Relaxed structures: R-3m RbLuS2(10-14) on Cmce FeSi2(201)

2 cells of RbLuS2(10-14) on 1 of FeSi2(201), with [1-210] along [010]; the film is strained by +3.4% and −2.6% in the plane and −0.2% along its normal. The learned potential PET-MAD placed the film on the substrate, for up to three pairs of terminations. DFT then relaxed up to 6 Å on each side of the interface, with the rest of the substrate held and the rest of the film rigid, and the same atoms of each slab alone.

The interface (44 Fe, 14 Lu, 14 Rb, 28 S and 88 Si atoms), relaxed in r2SCAN+rVV10:
188
Lattice="7.6947 0 0 3.8474 9.1629 0 0 0 56" pbc="T T F"
Si 8.121 2.828 6.743
Si 4.29 2.927 6.873
Fe 7.711 4.967 7.172
Fe 2.405 1.948 7.634
Si 2.143 4.276 7.57
Si 5.611 8.914 7.763
Si 5.966 0.319 8.016
Si 5.617 4.952 8.015
Fe 6.203 2.743 8.056
Fe 7.715 8.722 8.612
Si 8.013 1.473 8.73
Si 3.513 6.104 8.686
Si 7.338 6.448 8.835
Si 4.247 1.79 8.982
Fe 3.864 8.341 9.098
Fe 9.186 5.185 9.592
Si 9.45 7.559 9.591
Si 2.123 2.942 9.7
Si 5.595 3.6 10.117
Fe 5.321 5.963 10.135
Si 5.962 8.173 10.059
Fe 7.704 2.804 10.617
Si 4.206 0.185 10.792
Si 3.487 4.773 10.804
Si 0.346 0.48 10.968
Si 7.358 5.083 10.978
Fe 3.859 2.451 11.187
Si 5.969 1.658 11.706
Si 9.433 6.226 11.739
Fe 10.055 8.437 11.671
Si 1.744 2.302 12.106
Fe 2.359 0.079 12.181
Si 5.953 6.85 12.167
Fe 3.847 6.074 12.671
Si 7.352 3.466 12.838
Si 8.037 8.03 12.866
Si 3.505 3.768 13.029
Si 4.19 8.332 13.056
Fe 7.695 5.725 13.223
Fe 5.332 2.545 13.724
Si 5.59 4.936 13.749
Si 5.952 0.32 13.804
Si 1.743 0.971 14.215
Fe 1.485 3.362 14.241
Si 9.799 5.586 14.161
Fe 3.847 0.182 14.742
Si 7.352 2.139 14.936
Si 4.19 6.738 14.909
Si 3.505 2.44 15.126
Si 8.037 7.039 15.099
Fe 3.847 8.996 15.293
Fe 6.21 5.816 15.794
Si 5.952 8.207 15.82
Si 5.59 3.592 15.874
Si 9.438 8.858 16.231
Si 2.105 4.242 16.285
Fe 10.057 6.634 16.311
Fe 7.695 3.453 16.812
Si 3.505 0.846 16.979
Si 4.19 5.41 17.006
Si 7.352 1.147 17.169
Si 8.037 5.712 17.197
Fe 3.847 3.104 17.363
Si 1.743 2.316 17.89
Si 5.952 6.863 17.944
Fe 5.332 9.087 17.864
Si 5.952 2.966 18.301
Fe 5.332 0.742 18.381
Si 9.438 7.513 18.356
Fe 3.847 6.725 18.882
Si 8.037 4.118 19.049
Si 7.352 8.682 19.076
Si 4.19 4.419 19.24
Si 11.2 8.983 19.267
Fe 7.695 6.376 19.434
Fe 2.362 3.196 19.934
Si 1.743 0.972 20.014
Si 9.799 5.587 19.96
Si 5.952 1.622 20.426
Si 5.59 6.238 20.372
Fe 6.21 4.013 20.452
Fe 3.847 0.833 20.952
Si 8.037 2.79 21.146
Si 3.505 7.389 21.119
Si 4.19 3.092 21.337
Si 7.352 7.69 21.31
Fe 7.695 0.484 21.504
Fe 9.18 6.467 22.005
Si 9.438 8.859 22.03
Si 2.105 4.243 22.085
Si 2.105 0.346 22.442
Si 5.59 4.893 22.496
Fe 5.332 7.285 22.522
Fe 7.695 4.105 23.023
Si 4.19 1.497 23.189
Si 3.505 6.062 23.217
Si 8.037 1.799 23.38
Si 7.352 6.363 23.407
Fe 3.847 3.756 23.574
Fe 6.209 0.579 24.073
Si 5.951 2.987 24.097
Si 9.44 7.514 24.143
Si 1.741 3.609 24.525
Fe 2.358 1.394 24.6
Si 5.961 8.152 24.559
Fe 3.86 7.361 25.054
Si 4.192 0.19 25.269
Si 7.359 4.732 25.303
Si 0.358 0.481 25.461
Si 3.511 5.036 25.474
Fe 7.699 7.024 25.64
Si 5.972 1.661 26.19
Fe 5.351 3.852 26.155
Si 5.609 6.205 26.197
Si 9.8 6.854 26.542
Si 1.744 2.297 26.693
Fe 9.166 4.643 26.688
Fe 3.836 1.497 27.149
Si 4.174 7.968 27.189
Si 8.002 8.344 27.478
Si 7.359 3.375 27.556
Fe 7.709 1.051 27.687
Si 3.545 3.744 27.655
Si 2.104 0.292 28.106
Fe 6.188 7.127 28.269
Si 5.565 0.874 28.415
Si 5.64 4.875 28.351
Fe 10.109 7.909 28.598
Si 9.847 5.582 28.67
Fe 7.781 4.887 29.339
Si 8.107 7.122 29.507
Si 4.424 7.739 29.527
Rb 2.389 1.789 31.08
Rb 6.232 1.699 31.449
Lu 6.137 6.047 31.494
S 8.053 7.985 31.539
S 8.049 4.279 31.596
Lu 9.996 6.097 31.576
S 4.333 8.061 31.669
S 4.197 4.305 31.76
S 6.137 6.103 34.223
S 9.952 6.127 34.238
Lu 4.197 4.27 34.431
Lu 8.035 4.265 34.42
Rb 8.003 8.882 34.482
S 2.259 2.402 34.615
Rb 4.197 8.88 34.573
S 6.117 2.393 34.654
S 4.188 4.324 37.124
S 8.036 4.324 37.124
Lu 2.263 2.427 37.353
Lu 6.11 2.427 37.353
Rb 6.111 7.008 37.355
Rb 9.958 7.008 37.355
S 0.338 0.531 37.586
S 4.186 0.531 37.586
S 2.264 2.505 40.052
S 6.112 2.505 40.052
Lu 0.339 0.608 40.28
Lu 4.187 0.608 40.28
Rb 4.187 5.19 40.282
Rb 8.034 5.19 40.282
S 6.109 7.875 40.513
S 9.957 7.875 40.513
S 0.341 0.687 42.979
S 4.188 0.687 42.979
Rb 2.264 3.371 43.209
Rb 6.111 3.371 43.209
Lu 6.11 7.953 43.207
Lu 9.957 7.953 43.207
S 4.186 6.057 43.441
S 8.033 6.057 43.441
S 6.112 7.986 45.955
S 9.959 7.986 45.955
Rb 4.189 1.469 46.159
Rb 8.036 1.469 46.159
S 2.263 4.218 46.236
S 6.11 4.218 46.236
Lu 4.186 6.132 46.153
Lu 8.034 6.132 46.153
Lu 2.262 4.098 48.806
Lu 6.109 4.098 48.806
S 4.189 6.007 48.855
S 8.036 6.007 48.855
S 4.186 2.371 49.262
S 8.033 2.371 49.262
Rb 6.115 8.725 49.306
Rb 9.963 8.725 49.306

The strained slab of R-3m RbLuS2(10-14) alone (14 Lu, 14 Rb and 28 S atoms), relaxed in r2SCAN+rVV10:
56
Lattice="7.6947 0 0 3.8474 9.1629 0 0 0 32" pbc="T T F"
Rb 2.251 1.512 6.969
Rb 6.093 1.515 6.964
S 4.172 7.851 7.031
S 8.02 7.85 7.032
S 4.172 4.237 7.434
S 8.02 4.237 7.433
Lu 6.096 6.125 7.485
Lu 9.943 6.125 7.485
S 6.097 6.017 10.048
S 9.944 6.017 10.048
Lu 4.173 4.115 10.143
Lu 8.02 4.115 10.142
Rb 4.176 8.775 10.135
Rb 8.026 8.775 10.136
S 2.249 2.272 10.335
S 6.097 2.273 10.335
S 4.173 4.184 12.845
S 8.02 4.184 12.845
Lu 2.247 2.287 13.073
Lu 6.095 2.287 13.073
Rb 6.095 6.868 13.075
Rb 9.943 6.868 13.075
S 0.323 0.391 13.306
S 4.17 0.391 13.306
S 2.249 2.365 15.772
S 6.096 2.365 15.772
Lu 0.324 0.468 16
Lu 4.171 0.468 16
Rb 4.172 5.049 16.002
Rb 8.019 5.049 16.002
S 6.094 7.735 16.234
S 9.941 7.735 16.234
S 0.325 0.546 18.699
S 4.173 0.546 18.699
Rb 2.248 3.231 18.93
Rb 6.095 3.231 18.93
Lu 6.095 7.812 18.928
Lu 9.942 7.812 18.928
S 4.17 5.916 19.161
S 8.017 5.916 19.161
S 6.096 7.846 21.676
S 9.944 7.846 21.676
Rb 4.173 1.329 21.879
Rb 8.021 1.329 21.879
Lu 4.171 5.991 21.873
Lu 8.018 5.991 21.873
S 2.247 4.078 21.956
S 6.094 4.078 21.956
Lu 2.246 3.958 24.526
Lu 6.093 3.958 24.526
S 4.173 5.866 24.576
S 8.021 5.866 24.576
S 4.17 2.231 24.983
S 8.018 2.231 24.983
Rb 6.1 8.585 25.026
Rb 9.947 8.585 25.026

The interface (44 Fe, 14 Lu, 14 Rb, 28 S and 88 Si atoms), relaxed in r2SCAN+rVV10:
188
Lattice="7.6947 0 0 3.8474 9.1629 0 0 0 56" pbc="T T F"
Si 5.837 5.832 6.772
Si 9.46 6.239 6.957
Fe 9.273 8.515 7.061
Fe 3.8 5.427 7.545
Si 7.451 7.404 7.594
Si 8.042 2.841 7.714
Si 4.183 3.132 7.775
Si 3.594 7.711 7.806
Fe 7.625 5.093 8.027
Si 2.07 4.297 8.502
Fe 2.318 1.945 8.566
Si 5.545 8.93 8.585
Si 5.989 0.319 8.967
Fe 6.163 2.693 9.014
Si 5.542 4.9 8.978
Fe 7.675 8.689 9.509
Si 8.005 1.498 9.739
Si 3.477 6.099 9.696
Si 4.186 1.789 9.868
Si 7.331 6.386 9.875
Fe 3.844 8.334 10.124
Si 2.103 2.956 10.645
Fe 9.169 5.183 10.605
Si 9.424 7.57 10.606
Si 5.949 8.197 11
Si 5.592 3.563 11.064
Fe 5.329 5.963 11.095
Fe 7.696 2.8 11.617
Si 4.188 0.2 11.748
Si 3.504 4.759 11.783
Si 0.349 0.499 11.964
Si 7.345 5.058 11.977
Fe 3.845 2.452 12.139
Fe 10.057 8.436 12.632
Si 5.952 1.665 12.658
Si 9.438 6.212 12.712
Fe 2.362 0.091 13.149
Si 1.743 2.315 13.069
Si 5.952 6.862 13.123
Fe 3.847 6.074 13.65
Si 7.352 3.466 13.817
Si 8.037 8.03 13.844
Si 3.505 3.768 14.007
Si 4.19 8.332 14.035
Fe 7.695 5.725 14.201
Fe 5.332 2.545 14.702
Si 5.59 4.936 14.728
Si 5.952 0.32 14.782
Si 9.799 5.586 15.139
Si 1.743 0.971 15.194
Fe 1.485 3.362 15.22
Fe 3.847 0.182 15.72
Si 7.352 2.139 15.914
Si 4.19 6.738 15.887
Si 3.505 2.44 16.105
Si 8.037 7.039 16.078
Fe 3.847 8.996 16.272
Fe 6.21 5.816 16.772
Si 5.952 8.207 16.798
Si 5.59 3.592 16.852
Si 9.438 8.858 17.21
Si 2.105 4.242 17.264
Fe 10.057 6.634 17.29
Fe 7.695 3.453 17.79
Si 3.505 0.846 17.957
Si 4.19 5.41 17.984
Si 7.352 1.147 18.148
Si 8.037 5.712 18.175
Fe 3.847 3.104 18.342
Fe 5.332 9.087 18.843
Si 1.743 2.316 18.868
Si 5.952 6.863 18.923
Si 5.952 2.966 19.28
Si 9.438 7.513 19.334
Fe 5.332 0.742 19.36
Fe 3.847 6.725 19.86
Si 8.037 4.118 20.027
Si 7.352 8.682 20.055
Si 4.19 4.419 20.218
Si 11.2 8.983 20.245
Fe 7.695 6.376 20.412
Fe 2.362 3.196 20.913
Si 9.799 5.587 20.939
Si 1.743 0.972 20.993
Si 5.952 1.622 21.404
Fe 6.21 4.013 21.43
Si 5.59 6.238 21.35
Fe 3.847 0.833 21.931
Si 8.037 2.79 22.125
Si 3.505 7.389 22.098
Si 4.19 3.092 22.315
Si 7.352 7.69 22.288
Fe 7.695 0.484 22.482
Fe 9.18 6.467 22.983
Si 9.438 8.859 23.009
Si 2.105 4.243 23.063
Si 2.105 0.346 23.42
Si 5.59 4.893 23.474
Fe 5.332 7.285 23.5
Fe 7.695 4.115 23.997
Si 4.195 1.485 24.166
Si 3.504 6.067 24.182
Si 8.046 1.796 24.363
Si 7.353 6.367 24.398
Fe 3.85 3.756 24.54
Fe 6.224 0.574 25.041
Si 5.958 2.978 25.047
Si 9.435 7.519 25.159
Si 1.742 3.608 25.48
Fe 2.372 1.373 25.556
Si 5.958 8.133 25.569
Fe 3.841 7.394 26.058
Si 4.196 0.142 26.285
Si 7.338 4.779 26.254
Si 3.549 5.094 26.396
Si 0.358 0.438 26.464
Fe 7.714 7.018 26.699
Si 5.971 1.645 27.124
Fe 5.361 3.854 27.076
Si 5.558 6.232 27.276
Si 1.74 2.239 27.598
Fe 9.206 4.601 27.572
Si 9.84 6.745 27.572
Fe 3.896 1.481 28.06
Si 7.316 3.404 28.259
Si 3.457 3.66 28.29
Si 4.089 7.994 28.41
Fe 7.726 1.134 28.619
Si 7.946 8.297 28.614
Si 2.145 0.425 29.186
Fe 6.076 7.267 29.29
Si 5.647 0.798 29.384
S 1.957 1.206 31.308
Rb 4.05 4.081 31.361
Rb 7.936 4.104 31.358
Lu 3.912 8.455 31.387
S 5.82 1.232 31.545
S 5.898 6.688 31.522
Lu 7.816 8.465 31.561
S 9.732 6.67 31.74
S 3.999 8.534 34.127
S 7.8 8.533 34.212
Rb 2.06 2.12 34.363
Lu 5.894 6.684 34.381
Lu 9.762 6.688 34.379
Rb 5.928 2.12 34.482
S 3.991 4.808 34.59
S 7.818 4.818 34.589
S 5.909 6.734 37.069
S 9.757 6.734 37.069
Rb 0.137 0.255 37.299
Rb 3.985 0.255 37.299
Lu 3.984 4.837 37.297
Lu 7.831 4.837 37.297
S 2.059 2.941 37.53
S 5.907 2.941 37.53
S 3.986 4.915 39.996
S 7.833 4.915 39.996
Lu 2.06 3.018 40.224
Lu 5.908 3.018 40.224
Rb 5.908 7.599 40.226
Rb 9.756 7.599 40.226
S 3.983 1.122 40.457
S 7.83 1.122 40.457
S 2.062 3.097 42.923
S 5.909 3.097 42.923
Lu 3.984 1.2 43.152
Lu 7.831 1.2 43.152
Rb 3.985 5.781 43.154
Rb 7.832 5.781 43.154
S 5.907 8.466 43.385
S 9.754 8.466 43.385
S 3.986 1.233 45.9
S 7.833 1.233 45.9
Rb 2.063 3.879 46.103
Rb 5.91 3.879 46.103
Lu 5.907 8.541 46.097
Lu 9.755 8.541 46.097
S 3.984 6.628 46.18
S 7.831 6.628 46.18
Lu 3.983 6.508 48.75
Lu 7.83 6.508 48.75
S 5.91 8.417 48.8
S 9.758 8.417 48.8
S 2.059 4.781 49.207
S 5.907 4.781 49.207
Rb 3.989 1.972 49.25
Rb 7.837 1.972 49.25

The interface (44 Fe, 14 Lu, 14 Rb, 28 S and 88 Si atoms), relaxed in r2SCAN+rVV10:
188
Lattice="7.6947 0 0 3.8474 9.1629 0 0 0 56" pbc="T T F"
Si 8.107 2.829 6.719
Si 7.86 7.175 6.812
Fe 7.649 5.029 7.206
Fe 2.342 1.921 7.616
Si 2.087 4.271 7.587
Si 5.58 8.918 7.734
Si 5.561 4.894 8.032
Si 5.994 0.366 8.065
Fe 6.281 2.698 8.126
Fe 7.719 8.67 8.499
Si 8.064 1.485 8.735
Si 3.512 6.077 8.672
Si 4.237 1.86 8.835
Si 7.289 6.373 8.965
Fe 3.876 8.324 9.098
Fe 9.162 5.176 9.624
Si 9.458 7.549 9.598
Si 2.139 2.937 9.679
Si 5.572 3.582 10.112
Si 5.965 8.184 10.056
Fe 5.318 5.972 10.157
Fe 7.699 2.802 10.615
Si 4.21 0.218 10.741
Si 3.478 4.769 10.803
Si 0.347 0.485 10.962
Si 7.341 5.057 11.024
Fe 3.848 2.452 11.175
Si 5.963 1.661 11.697
Si 9.428 6.228 11.745
Fe 10.053 8.444 11.651
Si 1.743 2.306 12.094
Fe 2.366 0.082 12.162
Si 5.954 6.86 12.171
Fe 3.847 6.074 12.667
Si 7.352 3.466 12.834
Si 8.037 8.03 12.861
Si 3.505 3.768 13.025
Si 4.19 8.332 13.052
Fe 7.695 5.725 13.219
Fe 5.332 2.545 13.719
Si 5.59 4.936 13.745
Si 5.952 0.32 13.799
Si 1.743 0.971 14.211
Fe 1.485 3.362 14.237
Si 9.799 5.586 14.157
Fe 3.847 0.182 14.737
Si 7.352 2.139 14.931
Si 4.19 6.738 14.904
Si 3.505 2.44 15.122
Si 8.037 7.039 15.095
Fe 3.847 8.996 15.289
Fe 6.21 5.816 15.79
Si 5.952 8.207 15.815
Si 5.59 3.592 15.87
Si 9.438 8.858 16.227
Si 2.105 4.242 16.281
Fe 10.057 6.634 16.307
Fe 7.695 3.453 16.807
Si 3.505 0.846 16.974
Si 4.19 5.41 17.002
Si 7.352 1.147 17.165
Si 8.037 5.712 17.192
Fe 3.847 3.104 17.359
Si 1.743 2.316 17.886
Si 5.952 6.863 17.94
Fe 5.332 9.087 17.86
Si 5.952 2.966 18.297
Fe 5.332 0.742 18.377
Si 9.438 7.513 18.351
Fe 3.847 6.725 18.878
Si 8.037 4.118 19.044
Si 7.352 8.682 19.072
Si 4.19 4.419 19.235
Si 11.2 8.983 19.262
Fe 7.695 6.376 19.429
Fe 2.362 3.196 19.93
Si 1.743 0.972 20.01
Si 9.799 5.587 19.956
Si 5.952 1.622 20.421
Fe 6.21 4.013 20.447
Si 5.59 6.238 20.367
Fe 3.847 0.833 20.948
Si 8.037 2.79 21.142
Si 3.505 7.389 21.115
Si 4.19 3.092 21.333
Si 7.352 7.69 21.305
Fe 7.695 0.484 21.5
Fe 9.18 6.467 22
Si 9.438 8.859 22.026
Si 2.105 4.243 22.08
Si 2.105 0.346 22.437
Si 5.59 4.893 22.492
Fe 5.332 7.285 22.517
Fe 7.695 4.105 23.018
Si 4.19 1.497 23.185
Si 3.505 6.062 23.212
Si 8.037 1.799 23.376
Si 7.352 6.363 23.403
Fe 3.847 3.756 23.57
Fe 6.215 0.576 24.086
Si 5.95 2.962 24.073
Si 9.438 7.515 24.154
Si 1.74 3.607 24.503
Fe 2.362 1.389 24.597
Si 5.951 8.176 24.561
Fe 3.84 7.385 25.098
Si 7.339 4.774 25.215
Si 4.187 0.176 25.294
Si 3.477 5.062 25.448
Si 0.355 0.448 25.529
Fe 7.703 7.035 25.645
Fe 5.306 3.842 26.085
Si 5.573 6.277 26.128
Si 5.965 1.63 26.21
Fe 9.151 4.658 26.594
Si 9.826 6.901 26.599
Si 1.775 2.259 26.672
Fe 3.88 1.492 27.172
Si 7.32 3.424 27.242
Si 4.217 7.96 27.48
Si 3.489 3.74 27.622
Si 8.059 8.338 27.552
Fe 7.725 1.152 27.804
Si 5.602 4.923 28.106
Fe 6.288 7.111 28.16
Si 2.158 0.287 28.258
Si 5.581 0.904 28.543
Si 9.786 5.517 28.61
Fe 10.046 7.913 28.821
Fe 7.636 4.814 28.944
Si 7.759 2.677 29.47
Si 8.076 6.962 29.574
S 3.561 7.484 31.013
Lu 1.643 0.053 31.412
Rb 5.404 4.598 31.447
Lu 5.512 0.019 31.567
S 3.59 1.84 31.735
Rb 9.547 4.566 31.73
S 7.457 7.343 31.68
S 7.43 1.928 31.758
S 5.492 9.152 34.155
Rb 3.616 6.46 34.33
S 9.405 9.159 34.257
Lu 3.598 1.824 34.432
Lu 7.45 1.866 34.5
Rb 7.443 6.403 34.6
S 1.683 3.704 34.731
S 5.513 3.716 34.678
S 3.6 1.786 37.16
S 7.447 1.786 37.16
Lu 1.674 3.683 37.389
Lu 5.522 3.683 37.389
Rb 5.522 8.264 37.391
Rb 9.37 8.264 37.391
S 3.597 5.579 37.622
S 7.444 5.579 37.622
S 1.676 3.604 40.087
S 5.523 3.604 40.087
Rb 3.599 0.92 40.318
Rb 7.446 0.92 40.318
Lu 3.598 5.501 40.316
Lu 7.445 5.501 40.316
S 5.521 7.397 40.549
S 9.368 7.397 40.549
S 3.6 5.423 43.015
S 7.447 5.423 43.015
Rb 1.675 2.739 43.245
Rb 5.522 2.739 43.245
Lu 5.522 7.32 43.243
Lu 9.369 7.32 43.243
S 3.597 0.053 43.476
S 7.444 0.053 43.476
S 5.523 7.287 45.991
S 9.371 7.287 45.991
Rb 3.6 4.641 46.195
Rb 7.448 4.641 46.195
Lu 7.445 9.141 46.189
Lu 11.292 9.141 46.189
S 1.674 1.891 46.272
S 5.521 1.891 46.272
Lu 1.673 2.011 48.842
Lu 5.52 2.011 48.842
S 3.6 0.103 48.891
S 7.448 0.103 48.891
S 3.597 3.738 49.298
S 7.445 3.738 49.298
Rb 5.527 6.547 49.342
Rb 9.374 6.547 49.342
